Relaxed structures: amorphous Hf73Al27 oxynitride with 40% N

A learned potential made each cell by melting and quenching, and DFT then relaxed it at 0 K.

A cell of the glass, with its volume free (Al11Hf29N25O37), relaxed in r2SCAN+rVV10:
102
Lattice="10.7697 0 0 0 10.7697 0 0 0 10.7697" pbc="T T T"
Hf 2.14 9.081 0.136
O 9.414 1.433 0.167
Hf 3.644 3.613 0.254
N 0.131 4.54 0.265
Hf 5.105 0.54 0.361
Al 1.822 6.095 0.432
O 3.207 7.356 0.392
N 9.018 8.654 0.597
Hf 8.942 3.448 0.688
Hf 10.139 10.283 1.116
O 8.257 5.458 1.191
O 7.169 2.802 1.28
O 4.492 2.145 1.646
O 0.455 6.519 1.649
O 3.756 9.936 1.576
O 6.524 0.019 1.72
N 2.777 4.917 1.671
N 5.586 6.833 1.899
N 1.053 9.335 1.889
Hf 5.612 8.874 2.085
Hf 0.78 4.237 2.29
Al 6.983 5.674 2.443
N 1.56 2.303 2.694
N 9.705 3.373 2.752
N 9.451 0.278 2.891
Hf 6.171 2.544 2.931
Al 7.75 10.565 3.008
N 5.58 4.483 3.072
Hf 4.034 5.764 3.095
Hf 2.587 9.861 3.242
O 7.315 8.88 3.291
Hf 0.567 7.331 3.403
Hf 10.659 1.687 3.764
N 2.494 7.866 3.847
O 4.734 9.492 3.78
N 7.976 6.032 3.938
O 6.78 0.766 4.13
Hf 2.897 2.445 4.249
N 0.386 5.401 4.205
O 9.802 8.264 4.3
Al 8.107 7.739 4.366
Hf 9.073 4.467 4.545
O 0.8 10.502 4.599
N 7.241 3.39 4.746
N 3.313 4.483 4.738
O 4.906 2.266 4.808
N 3.081 0.411 4.864
N 4.947 6.519 5.042
Al 10.169 9.695 5.227
Hf 4.993 0.004 5.251
O 9.659 2.399 5.388
O 1.361 2.776 5.417
Hf 5.463 4.362 5.357
Al 3.421 7.519 5.373
Hf 7.855 1.719 5.704
O 8.76 10.541 5.739
Hf 1.541 4.754 5.789
O 7.648 8.162 6.051
N 4.218 8.954 6.346
O 2.242 6.67 6.394
Hf 2.096 10.108 6.423
Hf 5.789 7.451 6.621
O 0.272 9.064 6.637
O 6.489 0.411 6.731
O 9.21 4.741 6.671
O 6.433 5.531 7.147
Al 7.803 9.833 7.09
O 1.401 0.829 7.409
O 4.905 3.581 7.425
O 7.674 2.478 7.639
O 4.076 0.483 7.671
O 1.127 4.834 7.851
Al 9.136 3.466 7.97
O 6.448 8.982 8.005
Hf 8.271 5.995 8.103
Hf 5.706 1.736 8.194
Al 5.145 5.068 8.373
Hf 2.297 6.678 8.423
N 4.436 6.859 8.418
N 2.32 8.886 8.385
Hf 4.397 9.264 8.549
N 8.971 10.233 8.566
O 10.454 2.522 8.662
Hf -0.001 8.931 8.663
N 9.266 7.528 8.847
Hf 2.345 1.01 9.093
Al 9.938 0.905 9.331
Al 0.86 3.929 9.414
N 8.79 4.617 9.417
O 6.403 0.523 9.597
O 6.986 6.81 9.625
O 4.382 2.049 9.776
O 2.541 5.119 9.826
Hf 7.694 8.856 9.808
N 0.883 7.367 9.991
N 0.681 10.589 10.008
O 1.999 2.699 10.074
O 5.132 4.711 10.125
O 3.517 10.451 10.059
Hf 5.212 6.855 10.612
N 5.599 8.908 10.647
Hf 9.688 6.499 10.766

A cell of the glass, with its volume free (Al10Hf29N24O37), relaxed in r2SCAN+rVV10:
100
Lattice="10.6443 0 0 0 10.6443 0 0 0 10.6443" pbc="T T T"
O 8.326 6.596 0.032
Hf 5.641 2.674 0.212
Hf 1.98 6.051 0.157
Al 4.927 5.968 0.542
N 2.334 0.601 0.671
N 7.741 9.528 0.684
N 6.193 4.701 0.814
N 0.093 9.745 0.782
Al 9.695 3.171 0.866
O 5.499 0.505 1.01
N 5.416 7.726 1.06
N 2.152 7.968 1.052
O 0.818 2.79 1.166
O 9.274 1.381 1.298
O 4.022 2.856 1.593
O 3.526 5.641 1.708
O 6.997 2.405 1.791
O 0.979 5.285 1.766
Hf 7.967 7.719 1.769
Hf 0.541 0.707 1.955
Hf 3.713 0.894 2.088
O 9.149 4.316 2.132
Hf 7.427 0.422 2.212
Al 0.77 8.381 2.348
Hf 2.363 3.85 2.402
Hf 3.766 7.822 2.405
N 9.831 7.489 2.562
Hf 7.049 4.245 2.744
Al 10.167 5.687 2.731
O 7.213 6.289 3.084
O 3.952 9.784 3.143
O 2.209 1.71 3.156
N 7.534 9.102 3.336
N 0.504 9.893 3.462
O 2.008 7.539 3.622
O 6.115 0.67 3.853
O 8.801 1.102 3.947
O 5.612 3.884 4.016
O 4.634 7.106 4.119
N 1.952 4.066 4.317
Hf 9.288 9.156 4.429
O 10.251 5.511 4.485
Hf 6.601 7.612 4.605
O 8.178 3.802 4.677
Al 1.388 10.168 5.034
Al 7.43 0.893 5.072
Al 2.296 2.513 5.231
Hf 4.638 10.491 5.179
Hf 9.856 2.438 5.316
O 8.588 7.496 5.307
O 3.808 1.665 5.438
Hf 3.021 7.311 5.378
Al 0.978 5.015 5.485
N 0.935 1.285 5.579
O 5.777 8.976 5.845
N 2.916 9.324 5.758
Hf 6.312 3.647 5.864
Hf 8.748 5.523 5.935
O 6.668 5.962 5.944
O 8.059 10.077 5.869
O 0.141 9.335 6.102
N 6.458 1.689 6.431
O 10.449 4.142 6.588
N 1.585 6.3 6.628
N 9.226 1.51 6.857
O 2.505 3.403 6.874
O 7.924 4.078 7.193
N 4.162 6.982 7.209
N 4.885 4.235 7.278
Al 5.667 5.938 7.445
N 4.769 0.083 7.452
Hf 0.294 0.484 7.526
Hf 4.132 2.099 7.529
Hf 6.864 10.472 7.538
Hf 0.271 7.876 7.595
N 9.347 6.484 7.731
Hf 3.807 8.998 7.812
Hf 3.071 5.14 7.873
O 2.192 1.162 8.154
O 1.739 9.15 8.332
Hf 8.322 2.485 8.487
Hf 10.494 4.912 8.627
N 9.524 9.217 8.591
O 6.412 8.748 8.689
O 6.706 6.099 8.837
Hf 8.153 7.615 8.989
N 7.424 0.782 9.269
N 10.466 1.46 9.331
O 6.671 3.393 9.342
N 1.647 4.299 9.445
O 0.714 6.781 9.384
O 3.991 2.428 9.557
Hf 1.82 2.216 9.845
O 3.776 5.916 9.792
O 3.874 9.317 9.814
N 9.163 3.996 9.9
Al 7.436 4.939 10.048
Hf 9.223 10.541 10.173
Hf 1.838 9.473 10.378
Hf 5.777 9.393 10.558

A cell of the glass, with its volume free (Al11Hf29N25O37), relaxed in r2SCAN+rVV10:
102
Lattice="10.7194 0 0 0 10.7194 0 0 0 10.7194" pbc="T T T"
O 1.835 2.138 0.247
O 8.295 3.624 0.271
Hf 9.796 1.92 0.612
O 8.955 6.118 0.576
Hf 7.033 10.319 0.568
Hf 4.296 8.941 0.683
Hf 3.666 1.383 0.883
N 5.75 4.946 0.893
O 0.607 7.399 1.006
O 8.697 8.932 1.095
O 6.251 8.369 1.248
O 5.167 10.648 1.407
O 5.473 2.316 1.654
Hf 0.94 5.327 1.75
N 8.048 0.913 1.773
O 2.844 4.431 1.799
Hf 7.602 5.043 1.791
O 10.598 3.573 1.866
O 10.612 1.04 2.194
O 2.976 9.025 2.187
Al 4.531 5.013 2.308
Al 1.397 8.311 2.306
O 4.667 6.766 2.565
Hf 9.333 7.696 2.638
Al 9.318 10.553 2.709
O 2.834 1.584 2.782
Al 6.843 1.935 2.874
Al 6.174 7.676 2.889
N 7.689 3.605 3.145
N 1.897 6.706 3.132
N 0.079 9.233 3.095
O 10.188 5.848 3.244
Al 2.922 3.339 3.303
N 7.568 6.534 3.269
Hf 10.628 2.473 3.748
N 4.561 3.958 3.792
N 8.479 9.091 3.92
Hf 3.543 7.74 4.032
Al 2.535 0.44 4.126
O 9.377 0.695 4.345
N 1.507 3.749 4.4
N 5.519 8.614 4.404
N 6.511 1.291 4.661
Hf 8.256 4.837 4.753
Hf 1.055 5.851 4.8
O 1.088 1.095 4.885
N 2.868 9.514 4.891
Hf 10.316 9.7 5.092
O 3.707 1.319 5.238
Hf 5.328 2.962 5.336
N 9.367 3.062 5.255
Al 8.241 1.567 5.445
Hf 7.367 8.4 5.423
O 0.275 7.729 5.52
N 2.853 6.691 5.637
Hf 4.839 10.322 5.676
O 10.045 5.306 5.942
N 6.896 4.101 6.09
O 7.868 6.624 6.221
Hf 2.102 2.408 6.337
Hf 2.053 8.525 6.692
O 9.077 8.921 6.712
N 3.806 3.519 6.801
O 0.646 10.046 6.836
N 6.373 9.497 6.903
Hf 9.856 6.932 7.2
N 8.736 1.237 7.277
Hf 9.734 3.521 7.285
Hf 3.055 5.441 7.266
O 5.496 1.441 7.371
N 1.034 3.743 7.402
N 3.663 9.576 7.529
Hf 6.837 5.38 7.647
N 4.826 6.377 7.781
N 1.339 6.712 7.788
Hf 7.096 0.416 8.101
O 2.268 1.471 8.227
Al 4.717 2.786 8.248
Hf 5.23 8.425 8.213
N 8.889 5.231 8.377
Hf 10.079 9.977 8.508
Al 2.684 10.558 8.82
N 5.901 4.074 8.952
O 1.408 9.301 9.032
N 9.985 7.882 9.101
O 3.095 4.752 9.334
O 8.051 9.65 9.332
Hf 1.583 3.318 9.441
O 6.618 6.97 9.381
O 10.241 3.107 9.532
Hf 1.224 7.365 9.696
O 5.548 9.563 9.78
O 4.4 2.258 9.93
Hf 4.808 5.715 9.867
O 7.025 1.228 9.961
O 10.161 0.456 10.058
Al 9.521 4.741 10.064
O 3.508 7.417 10.217
Hf 8.306 7.746 10.182
O 0.638 5.206 10.372
O 3.18 10.459 10.511
Hf 6.311 2.998 10.654

A cell of the glass, with its volume free (Al11Hf29N25O37), relaxed in r2SCAN+rVV10:
102
Lattice="10.9425 0 0 0 10.9425 0 0 0 10.9425" pbc="T T T"
O 8.336 5.852 0.023
Al 9.845 7.015 0.009
N 2.312 3.043 0.404
N 1.508 0.383 0.729
O 10.594 3.829 0.687
Hf 2.692 6.959 0.748
O 4.171 0.097 0.761
Hf 8.661 3.306 0.86
N 6.757 7.936 1.028
O 1.205 8.496 0.967
O 3.952 8.535 1.02
O 6.564 4.031 1.087
Hf 8.067 9.571 1.066
N 9.403 1.543 1.422
O 1.414 5.55 1.373
Hf 0.541 1.985 1.63
N 4.185 5.764 1.689
Hf 7.939 6.31 1.945
N 9.845 6.958 1.929
Hf 2.959 4.058 2.03
O 9.948 9.832 2.149
Hf 2.913 10.103 2.163
Al 5.526 4.59 2.412
N 8.688 4.476 2.605
Hf 10.752 5.147 2.72
O 2.656 7.88 2.948
Hf 0.356 8.263 2.935
O 7.481 10.37 2.862
N 4.56 3.206 3.016
O 1.273 3.625 3.049
Hf 4.672 7.552 2.984
O 6.355 5.968 3.247
O 4.664 9.691 3.202
Hf 9.291 0.564 3.288
O 2.97 0.893 3.387
O 1.351 9.889 3.556
N 0.171 1.493 3.658
N 0.672 6.469 4.021
Al 6.218 9.954 4.009
O 8.194 2.058 4.25
Al 8.432 3.79 4.313
Hf 4.538 1.66 4.416
O 6.268 8.246 4.479
Al 0.639 3.158 4.671
O 4.235 6.444 4.667
O 10.202 8.437 4.732
Hf 1.542 0.37 4.904
N 10.103 4.329 4.87
O 6.135 0.495 4.978
O 6.947 4.313 5.21
Al 10.167 6.68 5.204
Hf 6.426 6.388 5.311
Hf 2.303 6.3 5.403
O 9.171 10.817 5.359
O 8.39 6.712 5.783
O 3.322 0.183 5.935
N 1.748 4.429 5.879
N 4.328 2.823 6.004
O 1.026 2.069 6.064
Al 10.211 9.559 6.073
Hf 7.892 1.203 6.174
Al 5.713 3.847 6.498
N 0.77 10.439 6.672
O 5.557 5.601 6.945
N 10.864 6.459 6.892
Hf 10.642 4.369 6.995
N 9.359 2.379 7.219
Hf 2.676 3.065 7.201
N 2.789 7.251 7.19
O 6.674 2.726 7.519
O 9.658 8.669 7.486
Al 9.047 6.817 7.554
Hf 2.747 10.371 7.714
N 7.416 10.889 7.678
Hf 0.141 1.319 7.882
O 8.763 5.014 7.896
Al 8.202 3.388 8.227
O 3.628 4.241 8.392
N 2.209 1.206 8.535
N 0.717 3.433 8.526
Hf 4.058 6.181 8.454
Hf 1.102 7.336 8.455
O 7.767 7.613 8.573
Hf 8.558 9.688 8.856
Hf 6.145 0.854 8.963
N 4.477 10.636 8.991
O 10.161 0.07 9.239
O 1.5 9.226 9.206
O 5.029 7.77 9.508
O 5.77 5.221 9.647
N 10.798 6.214 9.695
N 2.476 6.245 9.792
O 7.696 3.041 9.911
O 5.024 2.297 10.071
Hf 6.757 6.87 10.077
Hf 1.087 4.585 10.186
Al 6.025 3.674 10.382
N 7 10.465 10.406
Hf 3.127 1.364 10.451
N 9.428 8.791 10.615
Hf 5.101 9.539 10.625
Hf 0.321 9.93 10.716

A cell of the glass, with its volume free (Al11Hf29N25O37), relaxed in r2SCAN+rVV10:
102
Lattice="10.8324 0 0 0 10.8324 0 0 0 10.8324" pbc="T T T"
O 5.596 6.377 0.12
Hf 7.228 2.46 0.266
O 0.819 3.221 0.266
N 0.638 5.832 0.505
N 5.821 9.378 0.497
Hf 9.347 10.654 0.48
N 10.314 8.651 0.64
Al 6.668 7.781 0.721
N 2.1 0.392 0.808
O 3.807 2.819 0.765
Hf 4.654 4.721 1.2
O 2.144 7.904 1.23
Al 0.62 1.676 1.313
Hf 10.074 4.542 1.301
N 7.785 0.793 1.396
O 9.76 2.538 1.578
Al 3.346 1.428 1.701
N 6.328 3.637 1.761
Hf 1.243 9.605 1.836
Al 9.246 7.621 1.96
O 8.844 5.792 2.244
N 7.548 8.332 2.33
Hf 6.221 10.432 2.25
N 10.561 0.238 2.362
Hf 1.55 6.338 2.43
O 4.743 0.844 2.453
O 3.075 4.831 2.506
O 1.899 2.072 2.808
O 5.566 6.033 2.822
N 0.412 4.598 3.045
N 10.678 7.394 3.146
Hf 8.845 1.541 3.205
Al 1.982 3.736 3.459
Hf 6.623 4.476 3.647
O 5.148 9.322 3.623
N 2.074 9.613 3.73
Hf 6.339 7.664 3.886
O 7.392 0.311 3.999
N 8.439 3.563 4.099
Hf 9.736 5.476 4.23
Hf 0.925 0.608 4.263
O 2.172 6.72 4.381
O 7.608 6.091 4.635
Al 3.68 9.119 4.61
N 9.955 1.44 4.945
Hf 0.63 8.107 4.892
O 2.515 3.901 5.092
O 4.546 7.479 5.084
O 5.334 4.539 5.357
O 0.098 9.924 5.418
Hf 3.442 5.716 5.622
N 9.942 6.856 5.822
N 7.034 8.524 5.761
O 10.562 4.307 5.94
N 1.686 1.396 6.018
Hf 9.013 2.932 5.997
Hf 7.348 10.625 5.994
O 7.174 2.006 6.449
N 3.665 9.687 6.416
Hf 7.975 6.813 6.577
O 1.391 7.687 6.719
Hf 10.822 0.285 7.008
Hf 1.394 3.384 6.962
Hf 5.974 3.497 7.046
O 2.04 5.286 7.049
Hf 5.353 8.399 7.055
N 8.927 10.536 7.138
Hf 3.192 0.739 7.208
O 7.885 4.626 7.188
O 3.889 6.815 7.331
N 4.209 2.562 7.374
O 10.314 2.231 7.565
Hf 0.164 6.222 7.556
N 6.302 10.342 7.911
N 6.378 6.838 8.089
Hf 2.411 8.619 8.069
N 1.478 10.42 8.3
O 9.039 6.678 8.395
Al 7.988 10.803 8.632
O 1.885 2.288 8.822
N 0.338 4.484 8.751
O 4.354 8.681 8.944
O 0.207 7.8 9.061
N 5.936 4.027 9.156
O 3.591 0.632 9.336
Hf 7.428 5.508 9.269
Hf 4.35 6.411 9.277
Hf 4.174 2.824 9.488
Hf 10.23 2.796 9.504
O 8.459 1.413 9.603
O 2.49 7.249 9.606
O 8.56 9.567 9.739
Hf 5.252 10.36 9.705
Al 1.799 0.672 9.791
Al 9.363 7.977 9.778
N 3.398 4.765 10.072
O 5.744 1.505 10.226
Al 1.554 4.64 10.194
O 10.827 0.931 10.376
O 8.72 3.991 10.392
Al 1.032 7.482 10.648
O 8.096 7.032 10.695

A cell of the glass, with its volume free (Al10Hf29N24O37), relaxed in r2SCAN+rVV10:
100
Lattice="10.6996 0 0 0 10.6996 0 0 0 10.6996" pbc="T T T"
O 5.564 1.944 0.054
O 2.436 3.761 0.247
Hf 1.496 1.571 0.299
Hf 4.562 0.127 0.373
O 7.913 0.603 0.426
O 8.388 6.064 0.516
O 3.286 6.437 0.58
Al 2.613 8.098 0.667
Al 9.227 1.599 0.9
N 0.744 8.018 0.871
O 4.712 4.776 1.444
Al 0.254 6.204 1.356
N 2.901 0.634 1.486
O 10.593 0.67 1.494
Hf 6.364 3.429 1.47
Hf 7.349 9.445 1.46
N 8.445 3.115 1.554
Al 2.838 4.679 1.683
O 3.757 8.402 2.089
Hf 4.915 6.784 2.192
Al 8.225 6.443 2.263
N 6.671 7.674 2.341
O 5.475 10.534 2.27
Hf 10.624 9.449 2.365
O 9.77 5.491 2.507
O 1.612 5.702 2.467
N 9.094 8.174 2.793
O 5.397 2.381 2.918
O 2.907 3.74 3.151
N 7.163 4.981 3.164
O 1.635 9.214 3.232
Hf 3.493 10.192 3.154
O 7.721 10.464 3.268
Hf 8.921 3.82 3.496
Al 6.374 1.031 3.563
O 0.235 3.051 3.691
O 4.6 6.283 4.061
O 2.496 0.909 4.319
Hf 1.348 4.716 4.326
Hf 7.683 8.391 4.306
Hf 3.839 2.492 4.371
N 10.461 10.651 4.392
N 7.82 2.053 4.495
Al 8.774 0.486 4.582
O 5.129 0.603 4.838
O 5.797 8.547 5.047
O 3.258 9.107 4.974
O 10.203 4.999 5.069
Hf 6.193 5.116 5.058
Hf 0.794 1.783 5.216
Hf 1.3 9.572 5.296
N 4.955 3.657 5.586
N 2.218 3.324 5.677
Hf 4.114 7.475 5.663
N 8.291 7.182 5.813
O 7.911 10.022 5.751
O 2.481 6.096 5.983
N 0.394 8.021 6.167
N 7.648 4.359 6.358
Hf 5.787 10.151 6.406
N 9.914 2.054 6.548
Hf 7.947 2.319 6.71
Hf 9.262 5.588 6.711
N 5.315 6.144 6.833
N 1.526 0.243 6.9
Hf 3.544 4.406 6.889
Hf 9.273 8.719 6.934
N 4.388 8.921 7.393
Hf 1.15 6.815 7.646
N 6.462 0.92 7.804
O 0.28 5.01 7.896
Al 5.522 7.656 8.106
O 7.108 8.652 8.103
Hf 0.192 1.209 8.208
Hf 6.566 4.724 8.205
N 9.442 10.342 8.369
N 4.763 3.683 8.504
N 9.834 7.495 8.479
Hf 2.772 9.997 8.491
O 7.951 3.051 8.672
O 2.683 5.404 8.728
O 8.388 5.507 8.705
Al 5.29 1.975 8.943
O 1.736 8.23 8.853
O 1.474 2.635 8.959
O 3.955 0.815 9.143
Hf 7.62 10.471 9.272
Al 1.319 4.332 9.434
N 5.799 6.504 9.477
N 1.175 0.03 9.744
Hf 7.971 7.273 9.682
Hf 10.625 8.996 9.779
Hf 4.365 5.135 10.053
O 10.065 2.365 10.245
Hf 8.865 4.142 10.286
O 3.478 9.229 10.318
O 6.642 4.298 10.394
O 6.134 9.544 10.498
O 0.11 5.067 10.603
N 8.728 8.887 10.679
